Relaxed surfaces of SrSiLi2O4 (P3121)

Miller indices refer to the conventional cell with roughly a = 5.0 Å, c = 12.4 Å. A slab's termination, or an adsorbate's site, needn't be the most stable one. Unless it was free, the lattice is the bulk crystal's, which may come from another functional.

A (10-10) slab (18 Li, 36 O, 9 Si and 9 Sr atoms), relaxed in r2SCAN:
72
Lattice="5.0149 0 0 0 12.4335 0 0 0 29.1441" pbc="T T F"
Sr 0.982 6.001 7.937
O 3.537 5.448 8.171
Li 3.333 0.988 8.471
O 3.626 2.711 8.488
O 1.955 8.03 8.786
Si 3.195 4.14 9.119
Li 3.544 7.202 9.106
O 1.575 4.213 9.379
O 3.928 0.053 9.857
Li 0.389 11.378 10.033
O 0.073 6.954 10.156
Si 1.136 8.228 10.179
Sr 0.394 2.205 10.276
O 0.305 9.603 10.376
O 3.918 4.235 10.6
Li 0.639 5.175 10.713
O 1.573 0.093 11.146
Si 3.207 0.036 11.336
O 2.156 8.146 11.478
Li 3.752 9.288 11.484
Li 3.167 3.178 12.044
O 3.804 1.342 12.144
Sr 3.572 6.209 12.155
O 3.569 11.128 12.212
O 1.05 5.48 12.561
O 1.306 2.837 12.668
Sr 1.111 10.315 12.69
Li 0.669 0.974 12.75
Li 1.243 7.309 13.125
O 4.637 8.331 13.237
Si 0.708 4.15 13.448
O 4.09 4.089 13.614
Li 3.186 11.461 14.154
O 1.389 12.381 14.202
O 2.719 6.965 14.462
Sr 2.926 2.072 14.572
Si 3.681 8.289 14.572
O 2.719 9.613 14.682
O 1.389 4.197 14.942
Li 3.186 5.117 14.99
O 4.09 0.056 15.531
Si 0.708 12.428 15.696
O 4.637 8.247 15.907
Li 1.243 9.269 16.02
Li 0.669 3.17 16.394
O 1.306 1.307 16.476
Sr 1.111 6.263 16.454
O 1.05 11.098 16.583
O 3.569 5.45 16.932
O 3.804 2.802 17
Sr 3.572 10.369 16.99
Li 3.167 0.967 17.1
Li 3.752 7.29 17.66
O 2.156 8.431 17.666
Si 3.207 4.108 17.808
O 1.573 4.052 17.998
Li 0.639 11.403 18.431
O 3.918 12.342 18.544
O 0.305 6.975 18.768
Sr 0.394 1.939 18.868
Si 1.136 8.35 18.965
O 0.073 9.623 18.988
Li 0.389 5.2 19.112
O 3.928 4.091 19.287
O 1.575 12.365 19.765
Si 3.195 0.004 20.026
Li 3.544 9.376 20.038
O 1.955 8.548 20.358
O 3.626 1.433 20.656
Li 3.333 3.157 20.673
O 3.537 11.13 20.973
Sr 0.982 10.577 21.207

A (10-12) slab (18 Li, 36 O, 9 Si and 9 Sr atoms), relaxed in r2SCAN:
72
Lattice="5.0149 0 0 0 15.1671 0 0 0 26.6803" pbc="T T F"
Li 3.354 14.562 7.705
Li 1.044 6.477 8.155
Li 0.142 11.773 8.244
O 3.814 12.953 8.289
O 4.682 7.5 8.671
O 3.688 0.699 8.773
O 2.489 5.852 8.964
O 3.804 10.567 9.42
O 1.531 12.046 9.404
Si 3.167 12.074 9.532
Sr 1.009 9.325 9.593
Si 3.63 6.757 9.691
Sr 0.415 14.51 9.923
Si 3.238 1.531 10.099
O 3.623 3.102 10.074
Sr 1.149 3.901 10.071
O 1.617 1.433 10.32
O 2.796 7.87 10.608
O 4.58 5.925 10.767
O 3.727 12.722 10.93
Li 0.6 12.007 11.228
Li 3.218 9.633 11.265
O 3.951 0.738 11.374
Li 1.232 6.651 11.436
Li 3.772 4.296 11.539
O 1.38 10.334 11.815
Li 0.654 1.546 11.925
Li 3.154 14.277 11.933
O 2.104 5.073 12.24
O 1.278 13.612 12.227
O 0.192 3.288 12.498
Sr 3.57 7.019 12.95
O 1.033 7.918 12.991
O 4.079 9.694 12.953
Si 0.69 9.512 13.072
Si 1.146 4.308 13.34
Sr 2.886 11.891 13.34
Si 0.69 14.27 13.608
O 1.033 0.698 13.689
Sr 3.57 1.596 13.73
O 4.079 14.088 13.727
O 0.192 5.328 14.182
O 2.104 3.542 14.44
O 1.278 10.171 14.453
Li 3.154 9.505 14.748
Li 0.654 7.07 14.756
O 1.38 13.449 14.866
Li 3.772 4.32 15.141
Li 1.232 1.964 15.244
O 3.951 7.878 15.306
Li 3.218 14.149 15.415
Li 0.6 11.776 15.452
O 3.727 11.061 15.75
O 4.58 2.69 15.913
O 2.796 0.746 16.072
O 1.617 7.183 16.36
Sr 1.149 4.714 16.609
O 3.623 5.514 16.606
Si 3.238 7.084 16.581
Sr 0.415 9.272 16.757
Si 3.63 1.858 16.989
Si 3.167 11.708 17.148
Sr 1.009 14.458 17.088
O 1.531 11.736 17.276
O 3.804 13.215 17.26
O 2.489 2.764 17.716
O 3.688 7.917 17.907
O 4.682 1.116 18.009
O 3.814 10.83 18.391
Li 0.142 12.01 18.437
Li 1.044 2.139 18.526
Li 3.354 9.221 18.975

A (01-14) slab (30 Li, 60 O, 15 Si and 15 Sr atoms), relaxed in r2SCAN with the first 40 atoms held:
120
Lattice="5.0149 0 0 0 21.3632 0 0 0 28.4331" pbc="T T F"
Li 3.144 10.304 11.914
Sr 1.047 12.157 11.902
O 4.076 8.605 11.964
O 1.306 7.114 12.469
O 2.078 16.476 12.501
O 1.368 9.741 12.666
O 0.16 14.525 12.676
O 3.549 12.062 12.755
O 1.042 0.945 13.15
O 3.875 3.266 13.24
O 2.668 19.845 13.229
O 3.813 5.893 13.437
O 4.586 17.894 13.405
O 1.569 4.402 13.941
Sr 3.555 0.85 14.003
Li 0.637 2.704 13.992
Si 3.204 4.513 14.076
Li 0.664 6.191 14.067
Sr 2.92 8.269 14.217
Li 1.207 17.188 14.165
Si 3.622 18.951 14.217
Li 1.207 20.714 14.268
Li 0.664 10.348 14.366
Si 3.204 12.026 14.357
Li 0.637 13.835 14.441
Sr 3.555 15.688 14.43
O 1.569 12.137 14.492
O 3.813 10.646 14.996
O 4.586 20.008 15.029
O 3.875 13.273 15.194
O 2.668 18.057 15.204
O 1.042 15.594 15.283
O 3.549 4.477 15.678
O 0.16 2.014 15.757
O 1.368 6.798 15.767
O 2.078 0.063 15.932
O 1.306 9.425 15.964
Sr 1.047 4.382 16.531
Li 3.144 6.235 16.52
O 4.076 7.933 16.469
Li 0.057 4.467 8.07
O 2.667 12.815 8.187
O 3.653 17.444 8.404
O 4.567 10.754 8.525
O 3.55 3.613 8.593
Li 0.915 12.462 8.556
O 3.641 20.298 8.573
O 3.802 6.312 8.883
O 1.373 5.174 9.047
Li 0.362 17.376 8.997
Sr 3.426 15.091 9.093
O 1.479 18.759 9.114
Si 3.108 18.824 9.09
Li 0.425 20.231 9.116
Sr 2.928 1.206 9.221
Li 0.574 6.738 9.208
Si 3.545 11.877 9.164
Si 2.953 4.95 9.318
Sr 3.465 8.652 9.45
Li 0.995 10.176 9.442
O 4.572 12.882 9.973
O 2.521 10.969 10.111
O 0.974 8.454 10.182
O 0.236 16.195 10.583
O 3.596 18.793 10.694
O 1.329 21.144 10.674
O 1.339 2.382 10.914
O 3.114 4.805 10.943
O 2.169 14.325 10.994
O 4.065 0.982 11.381
Li 3.173 20.547 11.419
Si 0.693 1.02 11.542
Sr 1.089 18.706 11.549
Li 3.052 2.892 11.618
Sr 0.528 4.617 11.59
Li 3.75 13.644 11.699
Si 1.147 15.39 11.689
Li 3.732 17.191 11.719
Si 0.689 8.476 11.841
Li 3.013 6.439 11.915
Li 3.013 10.1 16.518
Si 0.689 8.063 16.592
Si 1.147 1.149 16.744
Li 3.75 2.895 16.734
Li 3.732 20.711 16.714
Sr 0.528 11.922 16.843
Li 3.052 13.647 16.816
Si 0.693 15.519 16.892
Sr 1.089 19.196 16.884
Li 3.173 17.356 17.015
O 4.065 15.557 17.052
O 2.169 2.214 17.439
O 3.114 11.734 17.49
O 1.339 14.157 17.519
O 3.596 19.109 17.739
O 1.329 16.758 17.759
O 0.236 0.344 17.85
O 2.521 5.57 18.322
O 0.974 8.085 18.251
O 4.572 3.657 18.46
Li 0.995 6.363 18.991
Sr 3.465 7.887 18.984
Si 2.953 11.589 19.115
Li 0.574 9.801 19.225
Sr 2.928 15.333 19.212
Sr 3.426 1.448 19.34
Si 3.545 4.662 19.269
Li 0.425 17.671 19.317
O 1.479 19.143 19.319
Si 3.108 19.078 19.343
O 1.373 11.365 19.386
Li 0.362 20.526 19.436
O 3.802 10.227 19.55
O 3.55 12.926 19.84
Li 0.915 4.077 19.877
O 4.567 5.784 19.908
O 3.641 17.604 19.86
O 3.653 20.458 20.029
O 2.667 3.724 20.246
Li 0.057 12.072 20.363

A (0001) slab (12 Li, 24 O, 6 Si and 6 Sr atoms), relaxed in r2SCAN with the first 18 atoms held:
48
Lattice="5.0149 0 0 0 8.6861 0 0 0 27.8335" pbc="T T F"
Sr 2.92 0 11.844
Sr 0.413 4.343 11.844
O 1.306 1.957 12.593
O 3.813 6.3 12.593
Li 3.171 2.566 12.932
Li 0.664 6.909 12.932
O 4.076 1.037 13.871
Si 0.697 1.207 13.917
O 1.569 5.381 13.871
Si 3.204 5.55 13.917
O 3.875 4.049 13.962
O 1.368 8.392 13.962
Li 0.637 4.029 14.901
Li 3.144 8.372 14.901
O 1.042 2.109 15.24
O 3.549 6.452 15.24
Sr 3.555 2.529 15.989
Sr 1.047 6.872 15.989
Sr 3.267 6.317 8.027
O 0.839 6.418 8.311
O 3.865 2.393 8.53
Li 3.187 0.715 8.899
Li 0.502 4.555 8.855
O 1.486 0.172 9.338
Li 0.524 1.867 9.538
Si 0.69 7.477 9.607
O 1.599 3.43 9.694
O 3.841 4.788 9.718
O 4.086 7.771 9.723
Si 3.208 3.234 9.753
Li 3.134 6.105 10.884
O 1.304 6.762 10.953
O 3.736 2.538 11.123
O 2.718 0.197 16.746
O 0.023 4.433 16.944
Li 1.21 1.445 17.016
Li 3.743 5.952 17.305
O 2.136 3.043 17.985
O 4.704 7.53 18.004
Si 3.65 0.082 18.105
O 2.053 5.711 18.05
O 4.576 1.47 18.16
Si 1.152 4.37 18.151
Li 3.89 3.458 18.585
Li 1.385 7.221 18.955
O 2.623 0.024 19.379
O 0.363 4.072 19.548
Sr 1.153 1.825 19.882
